Relaxed point defects in Al2BiSb (I-42d)

Each is one defect in a periodic cell, named by the atoms that it adds and removes. Nearby atoms may have rearranged, and its site needn't be the most stable one. Unless it was free, the lattice is the bulk crystal's, which may come from another functional.

One interstitial Bi atom (Al24Bi13Sb12, charge +1), loosely relaxed in r2SCAN+rVV10:
49
Lattice="3.1234 -9.3701 -6.2447 3.1234 9.3701 -6.2447 9.3701 -3.1234 6.2447" pbc="T T T"
Bi 6.247 -3.072 -9.439
Sb 9.259 0.068 -9.356
Bi 6.147 3.295 -9.181
Al 4.672 -4.661 -7.846
Al 7.752 -1.479 -7.797
Al 4.623 1.477 -7.791
Bi 9.378 -3.065 -6.286
Sb 12.419 -0.013 -6.314
Sb 6.239 -6.084 -6.237
Sb 6.195 0.001 -6.229
Bi 9.427 2.994 -6.192
Sb 6.443 5.965 -6.2
Bi 15.006 -2.456 -5.749
Al 13.882 -4.691 -4.663
Al 7.798 -4.592 -4.696
Al 4.765 -1.666 -4.72
Al 10.955 -1.537 -4.678
Al 4.704 4.628 -4.678
Al 7.688 1.551 -4.646
Al 4.7 -7.479 -4.524
Bi 3.142 0.014 -3.241
Sb 12.354 3.017 -3.231
Bi 9.273 6.239 -3.161
Bi 9.349 -6.224 -3.148
Sb 6.264 -3.128 -3.105
Sb 12.387 -3.133 -3.082
Bi 9.312 -0.016 -3.11
Sb 6.199 3.117 -3.092
Al 1.87 -2.282 -1.901
Al 10.814 -10.805 -1.728
Al 7.801 -7.859 -1.605
Al 7.766 4.632 -1.561
Al 4.892 -4.74 -1.516
Al 10.841 -4.613 -1.521
Al 7.745 -1.587 -1.529
Al 4.616 1.648 -1.508
Al 10.877 1.572 -1.541
Bi 2.103 -0.255 -0.25
Bi 12.429 -6.251 -0.017
Sb 9.277 -3.118 0.009
Bi 6.183 0.019 0.033
Bi 12.44 -0.036 0.015
Sb 9.336 3.127 -0.04
Al 10.812 -7.862 1.499
Al 10.763 -1.556 1.548
Al 7.843 1.593 1.542
Al 7.79 -4.661 1.556
Al 4.515 -1.528 1.566
Sb 9.355 0.054 3.104

One interstitial Bi atom (Al24Bi13Sb12, charge -1), relaxed in r2SCAN+rVV10:
49
Lattice="3.1234 -9.3701 -6.2447 3.1234 9.3701 -6.2447 9.3701 -3.1234 6.2447" pbc="T T T"
Bi 6.267 -3.099 -9.444
Al 4.726 -4.713 -7.852
Al 7.828 -1.497 -7.853
Al 4.701 1.503 -7.863
Sb 6.335 -6.175 -6.288
Bi 3.163 -3.156 -6.251
Bi 9.39 -3.086 -6.252
Sb 6.289 0.011 -6.307
Sb 6.237 6.288 -6.202
Bi 15.066 -2.126 -5.233
Al 7.816 -4.653 -4.674
Al 13.977 -4.684 -4.744
Al 4.833 -1.566 -4.742
Al 11.011 -1.542 -4.66
Al 7.761 1.558 -4.684
Al 4.735 4.66 -4.715
Al 4.984 -7.584 -4.512
Bi 3.24 0.02 -3.212
Bi 9.232 6.304 -3.155
Sb 6.299 -9.314 -3.069
Bi 9.367 -6.252 -3.082
Sb 12.413 -3.192 -3.064
Sb 6.314 -3.085 -3.119
Bi 9.409 0.036 -3.099
Sb 6.254 3.128 -3.144
Bi 3.28 -6.081 -2.901
Al 1.849 -1.885 -1.9
Al 10.943 -10.949 -1.57
Al 4.733 1.625 -1.563
Al 10.988 1.713 -1.558
Al 7.746 -7.759 -1.484
Al 10.873 -4.637 -1.456
Al 7.865 -1.599 -1.533
Al 7.79 4.615 -1.537
Al 4.83 -4.448 -1.372
Bi 11.948 5.15 -1.16
Sb 9.289 -9.392 -0.127
Bi 6.236 -0.022 0.004
Bi 12.493 -0.007 -0.043
Bi 6.287 -6.155 0.127
Sb 9.333 -3.142 0.093
Sb 9.271 3.041 0.053
Al 11.034 -8.104 1.403
Al 4.541 -1.485 1.547
Al 10.892 -1.559 1.556
Al 7.819 1.481 1.635
Al 7.933 -4.667 1.786
Sb 9.531 -6.528 2.884
Sb 9.4 -0.051 3.157

One interstitial Bi atom (Al24Bi13Sb12, charge -3), relaxed in r2SCAN+rVV10:
49
Lattice="3.1234 -9.3701 -6.2447 3.1234 9.3701 -6.2447 9.3701 -3.1234 6.2447" pbc="T T T"
Bi 6.176 -0.181 -12.274
Bi 6.518 -2.956 -9.193
Al 5.153 1.087 -8.135
Al 4.712 -4.774 -7.967
Al 7.934 -1.337 -7.576
Sb 6.298 -6.247 -6.33
Bi 3.161 -3.166 -6.265
Sb 6.175 6.247 -6.248
Bi 9.386 -3.004 -6.073
Sb 6.341 0.027 -6.063
Sb 12.414 0.008 -6.067
Al 4.458 4.517 -5.004
Al 4.852 -7.848 -4.779
Al 13.82 -5.108 -4.721
Al 7.757 -4.712 -4.662
Al 4.704 -1.552 -4.651
Al 7.788 1.659 -4.569
Al 11.033 -1.56 -4.423
Sb 6.074 3.229 -3.309
Bi 3.28 -6.265 -3.23
Sb 12.589 -3.33 -3.164
Bi 3.088 0.096 -3.165
Sb 6.299 -9.298 -3.058
Bi 9.481 -6.242 -3.138
Sb 6.232 -3.132 -3.101
Bi 9.328 0.027 -2.983
Sb 12.486 3.137 -3.046
Al 7.42 4.925 -1.793
Al 4.756 1.654 -1.632
Al 7.904 -7.816 -1.526
Al 4.674 -4.617 -1.516
Al 10.94 -4.59 -1.477
Al 7.739 -1.615 -1.476
Al 1.549 -1.522 -1.544
Al 10.878 1.677 -1.443
Al 10.8 -11.021 -1.218
Bi 12.787 -0.452 -0.676
Sb 8.927 3.373 -0.408
Bi 6.294 -6.207 0.041
Bi 6.245 0.086 0.047
Sb 9.366 -3.073 0.062
Bi 10.971 1.413 1.273
Al 10.938 -1.365 1.447
Al 4.579 -1.502 1.54
Al 8.088 1.583 1.546
Al 10.883 -7.782 1.632
Al 7.872 -4.628 1.656
Bi 6.195 -3.017 3.133
Sb 9.139 -0.254 3.395

One interstitial Bi atom (Al24Bi13Sb12, charge -2, atomic moments summing to 0.4 μB), relaxed in r2SCAN+rVV10:
49
Lattice="3.1234 -9.3701 -6.2447 3.1234 9.3701 -6.2447 9.3701 -3.1234 6.2447" pbc="T T T"
Bi 6.242 -3.066 -9.477
Al 4.715 -4.699 -7.861
Al 4.724 1.496 -7.869
Al 7.818 -1.511 -7.841
Sb 12.341 -0.018 -6.406
Sb 6.341 -6.163 -6.297
Sb 6.286 -0.002 -6.283
Bi 3.136 3.092 -6.268
Bi 3.13 -3.223 -6.203
Bi 9.391 -3.09 -6.239
Sb 6.212 6.311 -6.184
Bi 15.097 -2.001 -5.312
Al 14.033 -4.579 -4.85
Al 7.817 -4.655 -4.66
Al 4.819 -1.593 -4.732
Al 7.771 1.574 -4.682
Al 4.732 4.663 -4.693
Al 11.01 -1.541 -4.646
Al 5.006 -7.529 -4.468
Bi 9.125 6.327 -3.265
Bi 3.217 -0.023 -3.192
Bi 9.377 -6.257 -3.08
Sb 12.441 -3.201 -3.073
Sb 6.305 -3.1 -3.097
Bi 9.381 0.013 -3.085
Sb 6.241 3.119 -3.132
Sb 6.26 -9.284 -3.044
Bi 3.355 -6.091 -2.82
Al 1.81 -1.975 -1.936
Al 10.84 -10.914 -1.656
Al 4.718 1.607 -1.565
Al 11.003 1.666 -1.575
Al 7.792 4.646 -1.567
Al 7.695 -7.712 -1.477
Al 7.861 -1.639 -1.5
Al 10.898 -4.646 -1.444
Bi 11.91 5.254 -1.378
Al 4.872 -4.427 -1.279
Bi 6.242 -0.012 0.007
Sb 9.316 3.081 0.009
Sb 9.332 -3.181 0.124
Bi 6.354 -6.097 0.239
Al 11.084 -8.334 1.402
Al 4.475 -1.409 1.538
Al 10.89 -1.576 1.565
Al 7.85 1.524 1.597
Al 8.042 -4.656 1.996
Sb 9.606 -6.707 2.861
Sb 9.386 -0.034 3.133

Bi in place of one Al atom (Al63Bi33Sb32, charge +2), relaxed in r2SCAN+rVV10:
128
Lattice="0 -12.4935 -12.4893 -12.4935 0 -12.4893 12.4935 0 -12.4893" pbc="T T T"
Al -1.624 -11.063 -32.715
Bi 3.12 -9.375 -31.191
Al -4.745 -10.944 -29.659
Al 1.498 -10.93 -29.629
Al -1.492 -7.809 -29.643
Bi -3.118 -12.488 -28.094
Sb -0.001 -9.366 -28.08
Sb 6.243 -9.365 -28.093
Bi 3.123 -6.247 -28.096
Al -7.766 -10.916 -26.585
Al -1.563 -10.872 -26.529
Al 4.68 -10.863 -26.537
Al -4.67 -7.87 -26.54
Al 1.57 -7.866 -26.534
Al -1.56 -4.632 -26.538
Bi -6.218 -12.485 -24.979
Bi 0.004 -12.488 -24.973
Bi 6.237 -12.492 -24.979
Sb -3.118 -9.363 -24.972
Sb 3.124 -9.368 -24.973
Sb 9.337 -9.363 -24.973
Bi -0.001 -6.249 -24.979
Bi 6.241 -6.243 -24.975
Sb 3.128 -3.139 -24.974
Bi -10.946 -10.925 -23.393
Al -4.603 -10.927 -23.414
Al 1.625 -10.93 -23.415
Al 7.842 -10.934 -23.417
Al -7.823 -7.762 -23.386
Al -1.62 -7.801 -23.411
Al 4.62 -7.804 -23.421
Al -4.628 -4.69 -23.409
Al 1.624 -4.703 -23.425
Al -1.674 -1.612 -23.367
Sb -3.114 -12.489 -21.853
Sb 3.124 -12.491 -21.854
Bi -6.231 -9.367 -21.86
Bi 0.002 -9.366 -21.859
Bi 6.236 -9.368 -21.855
Sb -3.124 -6.244 -21.852
Sb 3.122 -6.247 -21.854
Bi 0.005 -3.142 -21.86
Sb 9.353 -6.222 -21.833
Bi 6.259 -3.126 -21.83
Bi 12.294 -9.193 -21.667
Sb 3.257 -0.14 -21.728
Al -1.554 -10.983 -20.3
Al 4.686 -10.998 -20.296
Al -4.684 -7.735 -20.289
Al 1.553 -7.743 -20.3
Al 7.79 -7.749 -20.302
Al 4.684 -4.756 -20.298
Al -7.798 -4.738 -20.289
Al -1.572 -4.747 -20.288
Al -4.701 -1.516 -20.288
Al -7.761 -10.944 -20.249
Al -10.877 -7.689 -20.228
Al 1.516 -1.55 -20.247
Sb 0.001 -12.488 -18.737
Sb 6.249 -12.492 -18.732
Bi -3.124 -9.368 -18.742
Bi 3.125 -9.364 -18.747
Bi 9.356 -9.343 -18.715
Sb -6.247 -6.242 -18.73
Sb 0 -6.24 -18.735
Sb 6.247 -6.245 -18.729
Sb 12.479 -6.223 -18.708
Bi -3.126 -3.121 -18.732
Bi 3.143 -3.136 -18.716
Sb 0.004 -0.004 -18.698
Sb 6.263 -0.004 -18.711
Al -4.744 -10.905 -17.172
Al 1.5 -10.919 -17.199
Al -7.738 -7.795 -17.164
Al -1.518 -7.791 -17.192
Al 4.745 -7.816 -17.185
Al -10.975 -4.674 -17.168
Al -4.747 -4.679 -17.175
Al 1.486 -4.678 -17.172
Al 7.746 -4.679 -17.173
Al -7.735 -1.575 -17.187
Al -1.514 -1.578 -17.157
Al 4.744 -1.554 -17.16
Bi 3.13 -12.483 -15.647
Sb -0.001 -9.354 -15.642
Sb 6.259 -9.356 -15.617
Bi -3.127 -6.241 -15.615
Bi 3.143 -6.232 -15.625
Bi 9.369 -6.24 -15.613
Sb -6.245 -3.12 -15.61
Sb 0 -3.123 -15.599
Sb 6.248 -3.12 -15.607
Sb 12.485 -3.123 -15.612
Bi 3.124 -0.001 -15.597
Bi 9.362 -0.018 -15.624
Al -1.63 -10.787 -14.122
Al -4.696 -7.849 -14.062
Al 1.517 -7.813 -14.104
Al -7.8 -4.628 -14.063
Al -1.577 -4.618 -14.059
Al -10.855 -1.665 -14.113
Al -4.674 -1.629 -14.063
Al 4.681 -4.611 -14.047
Al 1.559 -1.621 -14.043
Al 7.8 -1.619 -14.042
Bi 12.325 -0.139 -12.676
Sb 3.226 -9.25 -12.61
Bi 0.006 -6.219 -12.487
Bi 6.259 -6.235 -12.507
Sb -3.122 -3.118 -12.487
Sb 3.122 -3.12 -12.483
Sb 9.358 -3.136 -12.496
Al -1.684 -7.738 -10.993
Al -7.814 -1.598 -10.981
Al -4.63 -4.677 -10.944
Al 1.624 -4.665 -10.917
Al -1.62 -1.554 -10.935
Al 4.621 -1.557 -10.925
Sb 3.125 -6.233 -9.365
Bi -0.002 -3.109 -9.364
Bi 6.242 -3.123 -9.372
Sb 9.343 -0.002 -9.366
Al -1.553 -4.725 -7.805
Al -4.674 -1.485 -7.804
Al 1.565 -1.494 -7.807
Bi -3.127 -3.118 -6.241
Bi 3.123 -3.12 -6.249
Al -1.49 -1.56 -4.7

Sb in place of one Al atom (Al63Bi32Sb33, charge +2), relaxed in r2SCAN+rVV10:
128
Lattice="0 -12.4935 -12.4893 -12.4935 0 -12.4893 12.4935 0 -12.4893" pbc="T T T"
Al -1.618 -11.063 -32.722
Bi 3.119 -9.375 -31.19
Al -4.748 -10.942 -29.656
Al 1.496 -10.932 -29.629
Al -1.494 -7.811 -29.646
Bi -3.119 -12.489 -28.096
Sb -0.003 -9.367 -28.082
Sb 6.243 -9.368 -28.096
Bi 3.122 -6.248 -28.097
Al -7.775 -10.926 -26.575
Al -1.563 -10.873 -26.53
Al 4.68 -10.864 -26.538
Al -4.672 -7.872 -26.539
Al 1.569 -7.869 -26.535
Al -1.56 -4.631 -26.536
Bi -6.215 -12.49 -24.979
Bi 0.004 -12.49 -24.974
Sb -3.118 -9.364 -24.972
Sb 3.123 -9.37 -24.973
Sb 9.334 -9.365 -24.975
Bi -0.002 -6.252 -24.98
Bi 6.241 -6.246 -24.974
Sb 3.132 -3.145 -24.973
Sb -10.93 -10.928 -23.399
Al -4.602 -10.929 -23.414
Al 1.625 -10.932 -23.416
Al 7.841 -10.935 -23.417
Al -7.831 -7.77 -23.379
Al -1.62 -7.804 -23.411
Al 4.619 -7.807 -23.42
Al -4.629 -4.69 -23.411
Al 1.624 -4.707 -23.425
Al -1.665 -1.607 -23.358
Sb -3.115 -12.492 -21.853
Sb 3.124 -12.492 -21.854
Bi -6.228 -9.368 -21.859
Bi 0.003 -9.368 -21.859
Bi 6.235 -9.37 -21.855
Sb -3.124 -6.246 -21.854
Sb 3.123 -6.248 -21.853
Bi 0.004 -3.149 -21.857
Sb 9.36 -6.233 -21.834
Bi 6.255 -3.125 -21.831
Sb 3.217 -0.103 -21.768
Bi 12.339 -9.237 -21.711
Al -1.554 -10.985 -20.301
Al 4.686 -10.999 -20.296
Al -7.773 -10.939 -20.26
Al 7.79 -7.752 -20.301
Al -4.682 -7.736 -20.288
Al 1.553 -7.746 -20.3
Al -1.573 -4.752 -20.286
Al 4.683 -4.757 -20.296
Al -7.797 -4.737 -20.289
Al -4.701 -1.517 -20.287
Al 1.512 -1.545 -20.254
Al -10.873 -7.698 -20.237
Sb 0 -12.49 -18.737
Bi -3.123 -9.37 -18.742
Bi 3.125 -9.365 -18.746
Bi 9.359 -9.348 -18.719
Sb -6.247 -6.244 -18.73
Sb 0 -6.243 -18.735
Sb 6.246 -6.247 -18.728
Sb 12.48 -6.232 -18.716
Bi -3.126 -3.123 -18.732
Bi 3.139 -3.132 -18.721
Bi 9.366 -3.12 -18.729
Sb -6.245 0.001 -18.732
Sb 0.002 -0.005 -18.699
Sb 6.252 -0.002 -18.722
Al -4.746 -10.911 -17.174
Al 1.5 -10.921 -17.199
Al -7.738 -7.796 -17.164
Al -1.518 -7.794 -17.192
Al 4.744 -7.818 -17.182
Al -10.978 -4.676 -17.169
Al -4.748 -4.681 -17.176
Al 1.488 -4.683 -17.17
Al 7.744 -4.681 -17.172
Al -7.734 -1.578 -17.189
Al -1.515 -1.578 -17.159
Al 4.744 -1.555 -17.163
Bi 3.13 -12.487 -15.65
Sb -0.003 -9.358 -15.641
Sb 6.249 -9.36 -15.608
Bi -3.128 -6.243 -15.616
Bi 3.14 -6.242 -15.616
Bi 9.368 -6.241 -15.612
Sb -6.245 -3.123 -15.611
Sb 0 -3.123 -15.603
Sb 6.247 -3.121 -15.607
Sb 12.487 -3.12 -15.606
Bi 3.124 -0.003 -15.599
Bi 9.366 -0.019 -15.619
Al -1.624 -10.792 -14.112
Al -4.698 -7.851 -14.064
Al 1.511 -7.825 -14.093
Al -7.799 -4.633 -14.063
Al -1.579 -4.617 -14.062
Al -10.85 -1.663 -14.103
Al -4.672 -1.632 -14.065
Al 4.679 -4.613 -14.047
Al 1.558 -1.622 -14.044
Al 7.8 -1.62 -14.041
Sb 3.195 -9.286 -12.573
Bi 12.363 -0.108 -12.635
Bi 0.003 -6.217 -12.49
Bi 6.251 -6.243 -12.506
Sb -3.123 -3.12 -12.486
Sb 3.122 -3.12 -12.484
Sb 9.365 -3.129 -12.493
Bi 6.236 0 -12.491
Al -1.677 -7.748 -10.997
Al -7.819 -1.594 -10.982
Al -4.628 -4.681 -10.941
Al 1.623 -4.665 -10.919
Al -1.621 -1.554 -10.935
Al 4.62 -1.557 -10.925
Sb 3.125 -6.23 -9.365
Bi -0.003 -3.112 -9.365
Bi 6.242 -3.123 -9.372
Sb 9.341 -0.002 -9.364
Al -1.555 -4.728 -7.805
Al -4.675 -1.486 -7.803
Al 1.564 -1.495 -7.808
Bi 3.122 -3.121 -6.25
Al -1.491 -1.562 -4.697
